Relaxed structures: P63/mmc WS2(0001) on Pmc21 AlInN2(110) [wurtzite (10-10)]

4 cells of WS2(0001) on 1 of AlInN2(110), with [1-100] along [001]; the film is strained by +4.7% and −2.1% in the plane and +0.1% along its normal. The learned potential PET-MAD placed the film on the substrate, for up to three pairs of terminations. DFT then relaxed up to 6 Å on each side of the interface, with the rest of the substrate held and the rest of the film rigid, and the same atoms of each slab alone.

The interface (14 Al, 14 In, 28 N, 32 S and 16 W atoms), relaxed in r2SCAN+rVV10:
104
Lattice="5.3682 0 0 0 6.6342 0 0 0 56" pbc="T T F"
N 4.524 0.825 6.941
In 2.784 4.369 6.98
N 4.824 4.432 6.955
Al 2.799 0.988 7.251
In 5.324 2.567 7.741
N 1.851 6.121 7.68
Al 5.327 6.021 7.75
N 2.12 2.564 7.915
In 2.69 5.978 9.741
N 4.867 6.08 9.675
N 4.568 2.471 9.8
Al 2.7 2.615 9.787
N 1.886 1.12 10.574
Al 5.367 1.007 10.654
N 2.163 4.17 10.745
In 5.346 4.237 10.674
In 2.688 0.996 12.55
N 4.87 1.065 12.51
Al 2.695 4.236 12.594
N 4.572 4.103 12.669
N 1.888 2.763 13.434
Al 0.011 2.63 13.51
N 2.185 5.801 13.594
In 0.004 5.87 13.554
In 2.688 2.626 15.405
N 4.87 2.695 15.366
Al 2.695 5.865 15.45
N 4.572 5.733 15.525
N 1.888 4.392 16.29
N 2.185 0.796 16.45
In 0.004 0.865 16.41
Al 0.011 4.26 16.366
N 4.87 4.324 18.222
Al 2.695 0.861 18.305
In 2.688 4.255 18.261
N 4.572 0.728 18.381
N 1.888 6.022 19.146
Al 0.011 5.889 19.222
N 2.185 2.426 19.305
In 0.004 2.495 19.266
In 2.667 5.894 21.143
N 4.854 5.953 21.076
N 4.569 2.369 21.242
Al 2.685 2.484 21.158
Al 0.013 0.88 22.042
N 1.88 1.028 22.009
N 2.182 4.041 22.129
In 0.009 4.138 22.097
N 4.819 0.944 23.91
Al 2.649 4.112 24.034
In 2.651 0.936 24.053
N 4.539 4.005 24.135
Al 0.09 2.51 24.659
N 2.14 5.697 24.817
N 1.847 2.682 24.882
In 0.076 5.771 24.859
S 2.35 0.83 27.471
S 5.01 2.484 27.45
S 2.352 4.149 27.458
S 5.002 5.81 27.509
W 0.541 0.842 29.014
W 3.198 2.494 29.027
W 0.547 4.135 29.004
W 3.183 5.802 29.042
S 2.333 0.837 30.584
S 5.028 2.492 30.554
S 2.328 4.141 30.587
S 5.032 5.802 30.554
S 4.258 0.827 33.728
S 1.574 2.485 33.728
S 4.258 4.144 33.728
S 1.574 5.802 33.728
W 0.7 0.827 35.278
W 3.384 2.486 35.278
W 0.7 4.144 35.278
W 3.384 5.803 35.278
S 4.259 0.827 36.829
S 1.575 2.486 36.829
S 4.259 4.144 36.829
S 1.575 5.803 36.829
S 0.698 0.828 39.945
S 3.382 2.487 39.945
S 0.698 4.145 39.945
S 3.382 5.804 39.945
W 4.256 0.828 41.494
W 1.572 2.486 41.494
W 4.256 4.145 41.494
W 1.572 5.803 41.494
S 0.697 0.827 43.044
S 3.381 2.486 43.044
S 0.697 4.144 43.044
S 3.381 5.803 43.044
S 4.221 0.832 46.109
S 1.537 2.491 46.109
S 4.221 4.149 46.109
S 1.537 5.808 46.109
W 0.665 0.831 47.659
W 3.349 2.49 47.659
W 0.665 4.148 47.659
W 3.349 5.807 47.659
S 4.224 0.831 49.21
S 1.54 2.49 49.21
S 4.224 4.148 49.21
S 1.54 5.807 49.21

The strained slab of P63/mmc WS2(0001) alone (32 S and 16 W atoms), relaxed in r2SCAN+rVV10:
48
Lattice="5.3682 0 0 0 6.6342 0 0 0 35.84" pbc="T T F"
S 2.307 0.814 7.074
S 4.99 2.472 7.074
S 2.307 4.131 7.074
S 4.99 5.789 7.074
W 0.494 0.814 8.622
W 3.178 2.472 8.623
W 0.494 4.131 8.622
W 3.178 5.789 8.623
S 2.306 0.814 10.169
S 4.991 2.472 10.168
S 2.306 4.131 10.169
S 4.991 5.789 10.169
S 4.189 0.813 13.223
S 1.505 2.472 13.223
S 4.189 4.13 13.223
S 1.505 5.789 13.223
W 0.631 0.814 14.773
W 3.315 2.472 14.773
W 0.631 4.131 14.773
W 3.315 5.79 14.773
S 4.19 0.814 16.323
S 1.506 2.472 16.323
S 4.19 4.131 16.323
S 1.506 5.789 16.323
S 0.63 0.815 19.439
S 3.314 2.473 19.439
S 0.63 4.132 19.439
S 3.314 5.79 19.439
W 4.188 0.814 20.989
W 1.503 2.473 20.989
W 4.188 4.131 20.989
W 1.503 5.79 20.989
S 0.628 0.814 22.539
S 3.312 2.472 22.539
S 0.628 4.131 22.539
S 3.312 5.789 22.539
S 4.153 0.819 25.604
S 1.469 2.477 25.604
S 4.153 4.136 25.604
S 1.469 5.794 25.604
W 0.597 0.818 27.154
W 3.281 2.476 27.154
W 0.597 4.135 27.154
W 3.281 5.793 27.154
S 4.155 0.818 28.704
S 1.471 2.476 28.704
S 4.155 4.135 28.704
S 1.471 5.793 28.704
